Relaxed structures: P63/mmc Ti(0001) on I41/amd BaCu2O2(100)

8 cells of Ti(0001) on 1 of BaCu2O2(100), with [11-20] along [010]; the film is strained by −1.2% and −2.9% in the plane and +1.3% along its normal. The learned potential PET-MAD placed the film on the substrate, for up to three pairs of terminations. DFT then relaxed up to 6 Å on each side of the interface, with the rest of the substrate held and the rest of the film rigid, and the same atoms of each slab alone.

The strained slab of P63/mmc Ti(0001) alone (Ti40), relaxed in r2SCAN+rVV10:
40
Lattice="5.6927 0 0 0 10.027 0 0 0 22.4" pbc="T T F"
Ti 0.031 0.172 6.62
Ti 2.877 0.172 6.62
Ti 1.454 2.679 6.62
Ti 4.3 2.679 6.62
Ti 0.031 5.186 6.62
Ti 2.877 5.186 6.62
Ti 1.454 7.693 6.62
Ti 4.3 7.693 6.62
Ti 1.454 1.053 8.802
Ti 4.3 1.053 8.802
Ti 0.031 3.559 8.802
Ti 2.877 3.559 8.802
Ti 1.454 6.066 8.802
Ti 4.3 6.066 8.802
Ti 0.031 8.573 8.802
Ti 2.877 8.573 8.802
Ti 0.032 0.169 11.196
Ti 2.878 0.169 11.196
Ti 1.455 2.675 11.196
Ti 4.301 2.675 11.196
Ti 0.032 5.182 11.196
Ti 2.878 5.182 11.196
Ti 1.455 7.689 11.196
Ti 4.301 7.689 11.196
Ti 1.45 1.04 13.582
Ti 4.296 1.04 13.582
Ti 0.026 3.547 13.582
Ti 2.873 3.547 13.582
Ti 1.45 6.054 13.582
Ti 4.296 6.054 13.582
Ti 0.026 8.561 13.582
Ti 2.873 8.561 13.582
Ti 0.024 0.178 15.781
Ti 2.871 0.178 15.781
Ti 1.448 2.684 15.781
Ti 4.294 2.684 15.781
Ti 0.024 5.191 15.781
Ti 2.871 5.191 15.781
Ti 1.448 7.698 15.781
Ti 4.294 7.698 15.781
